Relaxed structures: Pnnm RuP2(001) on Pna21 ZnSiN2(120)

2 cells of RuP2(001) on 1 of ZnSiN2(120), with [100] along [001]; the film is strained by +3.4% and −1.7% in the plane and +0.7% along its normal. The learned potential PET-MAD placed the film on the substrate, for up to three pairs of terminations. DFT then relaxed up to 6 Å on each side of the interface, with the rest of the substrate held and the rest of the film rigid, and the same atoms of each slab alone.

The interface (56 N, 64 P, 32 Ru, 28 Si and 28 Zn atoms), relaxed in r2SCAN+rVV10:
208
Lattice="5.0186 0 0 0 12.1801 0 0 0 53.76" pbc="T T F"
N 3.226 1.043 6.552
N 2.989 9.903 6.677
N 3.272 4.251 6.902
Zn 4.835 10.135 6.941
N 2.982 7.072 7.031
Zn 4.889 7.108 7.049
Si 4.744 1.057 7.094
Si 4.874 4.069 7.138
Zn 2.453 11.614 7.335
N 0.506 2.55 7.447
Zn 2.483 2.528 7.537
N 0.78 5.401 7.544
Si 2.527 5.587 7.678
Si 2.53 8.623 7.66
N 0.499 11.882 7.761
N 0.771 8.619 7.893
N 3.276 8.717 9.282
N 2.964 5.449 9.394
Zn 4.989 5.671 9.549
Si 5.004 8.747 9.456
Si 5.011 11.761 9.467
N 3.297 11.938 9.529
Zn 4.992 2.558 9.598
N 2.98 2.573 9.662
N 0.497 10.257 10.164
N 0.783 0.885 10.299
Zn 2.534 10.252 10.332
Si 2.529 1.035 10.372
Si 2.513 4.092 10.382
Zn 2.518 7.208 10.353
N 0.488 7.387 10.44
N 0.766 4.111 10.565
N 3.28 4.243 11.934
N 2.985 0.962 12.069
Si 5.015 4.251 12.12
Si 5.015 7.296 12.119
Zn 0 10.291 12.145
Zn 0 1.159 12.151
N 3.28 7.456 12.214
N 2.985 10.27 12.357
N 0.476 5.775 12.832
Zn 2.51 2.705 13.038
Zn 2.51 5.754 13.044
N 0.771 8.589 12.975
N 0.476 2.902 13.12
Si 2.506 8.749 13.071
Si 2.506 11.793 13.07
N 0.771 11.801 13.256
N 3.28 11.934 14.614
Si 5.015 2.806 14.799
Zn 0 5.801 14.826
N 2.985 8.653 14.75
Zn 0 8.85 14.832
Si 5.015 11.942 14.8
N 3.28 2.966 14.895
N 2.985 5.78 15.038
N 0.476 1.286 15.513
Zn 2.51 1.264 15.725
N 0.771 4.099 15.656
Zn 2.51 10.396 15.719
Si 2.506 4.26 15.751
Si 2.506 7.304 15.75
N 0.476 10.593 15.801
N 0.771 7.312 15.937
N 3.28 7.445 17.295
N 2.985 4.164 17.431
Zn 0 1.312 17.507
Zn 0 4.361 17.513
Si 5.015 7.453 17.481
Si 5.015 10.497 17.48
N 3.28 10.657 17.576
N 2.985 1.291 17.719
N 0.476 8.976 18.193
N 0.771 11.79 18.337
Si 2.506 2.814 18.431
Zn 2.51 5.907 18.399
Zn 2.51 8.955 18.405
Si 2.506 11.95 18.432
N 0.476 6.104 18.481
N 0.771 2.822 18.617
N 3.283 2.93 19.982
N 2.989 11.881 20.117
Si 0.001 2.971 20.175
Si 5.015 6.02 20.153
N 3.287 6.207 20.219
Zn 0.005 9.016 20.196
Zn 0.01 12.053 20.212
N 2.99 9.005 20.375
N 0.463 4.494 20.867
Zn 2.487 4.506 20.966
N 0.778 7.315 20.988
Zn 2.533 1.423 21.125
Si 2.509 7.485 21.09
Si 2.513 10.515 21.1
N 0.491 1.641 21.231
N 0.781 10.53 21.327
N 3.297 10.66 22.626
N 3.004 7.41 22.761
Si 0.033 1.494 22.912
Zn 0.028 4.569 22.904
N 2.977 4.555 22.86
Zn 0.016 7.48 22.871
Si 5.017 10.625 22.885
N 3.311 1.676 23.079
N 0.469 12.148 23.638
N 0.842 2.774 23.847
Si 2.604 3.131 23.758
Si 2.523 6.039 23.77
Zn 2.527 9.097 23.75
N 0.522 9.234 23.809
Zn 2.471 12.085 23.814
N 0.806 6.013 23.97
P 0.029 8.734 25.427
Ru 4.406 0.266 25.609
P 0.258 2.512 25.584
P 3.526 3.923 25.647
Ru 4.356 6.282 25.587
P 3.438 10.188 25.71
P 2.627 7.067 26.9
P 2.662 0.986 27.008
P 0.983 5.477 27.038
P 0.966 11.591 27.044
Ru 1.768 9.354 27.098
Ru 1.826 3.22 27.156
Ru 4.299 0.207 28.509
P 0.096 2.466 28.532
P 3.512 4.019 28.538
Ru 4.296 6.282 28.5
P 0.079 8.536 28.484
P 3.495 10.102 28.498
P 0.98 5.513 29.94
P 2.599 7.061 29.934
P 2.597 0.976 29.965
Ru 1.796 3.231 29.98
Ru 1.784 9.327 29.953
P 0.984 11.596 29.957
Ru 4.298 0.194 31.403
P 0.092 2.472 31.4
P 3.495 4.002 31.4
Ru 4.298 6.284 31.403
P 0.092 8.562 31.4
P 3.495 10.092 31.4
P 2.599 0.963 32.857
Ru 1.793 3.241 32.854
P 0.984 5.523 32.857
P 2.599 7.053 32.857
Ru 1.793 9.331 32.854
P 0.984 11.613 32.857
Ru 4.298 0.194 34.312
P 0.092 2.472 34.309
P 3.495 4.002 34.309
Ru 4.298 6.284 34.312
P 0.092 8.562 34.309
P 3.495 10.092 34.309
P 2.599 0.963 35.766
Ru 1.793 3.241 35.763
P 0.984 5.523 35.766
P 2.599 7.053 35.766
Ru 1.793 9.331 35.763
P 0.984 11.613 35.766
Ru 4.298 0.194 37.221
P 0.092 2.472 37.218
P 3.495 4.002 37.217
Ru 4.298 6.284 37.221
P 0.092 8.562 37.218
P 3.495 10.092 37.217
P 2.599 0.963 38.674
Ru 1.793 3.241 38.672
P 0.984 5.523 38.674
P 2.599 7.053 38.674
Ru 1.793 9.331 38.672
P 0.984 11.613 38.674
Ru 4.298 0.194 40.129
P 0.092 2.472 40.126
P 3.495 4.002 40.126
Ru 4.298 6.284 40.129
P 0.092 8.562 40.126
P 3.495 10.092 40.126
P 2.599 0.963 41.583
Ru 1.793 3.241 41.581
P 0.984 5.523 41.583
P 2.599 7.053 41.583
Ru 1.793 9.331 41.581
P 0.984 11.613 41.583
Ru 4.301 0.196 43.037
P 0.09 2.472 43.019
P 3.496 4.009 43.019
Ru 4.301 6.286 43.037
P 0.09 8.562 43.019
P 3.496 10.099 43.019
Ru 1.795 3.243 44.445
Ru 1.795 9.333 44.445
P 2.591 0.982 44.469
P 0.996 5.504 44.467
P 2.591 7.072 44.469
P 0.996 11.594 44.467
Ru 4.303 0.198 45.885
P 0.094 2.463 45.935
P 3.498 4.017 45.937
Ru 4.303 6.288 45.885
P 0.094 8.553 45.935
P 3.498 10.107 45.937
P 2.544 1.002 47.224
Ru 1.792 3.241 47.206
P 1.048 5.485 47.229
P 2.544 7.092 47.224
Ru 1.792 9.331 47.206
P 1.048 11.575 47.229

The strained slab of Pnnm RuP2(001) alone (64 P and 32 Ru atoms), relaxed in r2SCAN+rVV10:
96
Lattice="5.0186 0 0 0 12.1801 0 0 0 34.56" pbc="T T F"
P 0.048 2.401 6.423
P 3.588 4.034 6.424
P 0.048 8.492 6.423
P 3.588 10.124 6.424
Ru 4.326 0.173 6.486
Ru 4.326 6.263 6.486
P 2.653 0.955 7.807
Ru 1.818 3.218 7.841
P 0.98 5.481 7.808
P 2.653 7.046 7.807
Ru 1.818 9.308 7.841
P 0.98 11.571 7.808
Ru 4.325 0.173 9.315
P 0.12 2.442 9.285
P 3.515 3.994 9.286
Ru 4.325 6.263 9.315
P 0.12 8.532 9.285
P 3.515 10.084 9.286
P 2.623 0.953 10.744
Ru 1.817 3.218 10.74
P 1.009 5.483 10.745
P 2.623 7.043 10.744
Ru 1.817 9.308 10.74
P 1.009 11.573 10.745
Ru 4.324 0.173 12.192
P 0.118 2.451 12.189
P 3.521 3.982 12.189
Ru 4.324 6.264 12.192
P 0.118 8.541 12.189
P 3.521 10.072 12.189
P 2.625 0.943 13.646
Ru 1.819 3.221 13.643
P 1.01 5.503 13.646
P 2.625 7.033 13.646
Ru 1.819 9.311 13.643
P 1.01 11.593 13.646
Ru 4.324 0.173 15.1
P 0.118 2.451 15.097
P 3.521 3.982 15.097
Ru 4.324 6.264 15.1
P 0.118 8.541 15.097
P 3.521 10.072 15.097
P 2.625 0.943 16.554
Ru 1.819 3.221 16.552
P 1.01 5.503 16.554
P 2.625 7.033 16.554
Ru 1.819 9.311 16.552
P 1.01 11.593 16.554
Ru 4.324 0.173 18.009
P 0.118 2.451 18.006
P 3.521 3.982 18.006
Ru 4.324 6.264 18.009
P 0.118 8.541 18.006
P 3.521 10.072 18.006
P 2.625 0.943 19.463
Ru 1.819 3.221 19.46
P 1.01 5.503 19.463
P 2.625 7.033 19.463
Ru 1.819 9.311 19.46
P 1.01 11.593 19.463
Ru 4.324 0.173 20.918
P 0.118 2.451 20.915
P 3.521 3.982 20.915
Ru 4.324 6.264 20.918
P 0.118 8.541 20.915
P 3.521 10.072 20.915
P 2.625 0.943 22.372
Ru 1.819 3.221 22.369
P 1.01 5.503 22.372
P 2.625 7.033 22.372
Ru 1.819 9.311 22.369
P 1.01 11.593 22.372
Ru 4.327 0.176 23.825
P 0.116 2.452 23.808
P 3.522 3.989 23.808
Ru 4.327 6.266 23.825
P 0.116 8.542 23.808
P 3.522 10.079 23.808
Ru 1.82 3.222 25.233
Ru 1.82 9.312 25.233
P 2.617 0.962 25.257
P 1.022 5.484 25.255
P 2.617 7.052 25.257
P 1.022 11.574 25.255
Ru 4.329 0.177 26.674
P 0.12 2.443 26.724
P 3.524 3.997 26.726
Ru 4.329 6.267 26.674
P 0.12 8.533 26.724
P 3.524 10.087 26.726
P 2.57 0.982 28.013
Ru 1.818 3.221 27.995
P 1.074 5.464 28.018
P 2.57 7.072 28.013
Ru 1.818 9.311 27.995
P 1.074 11.555 28.018
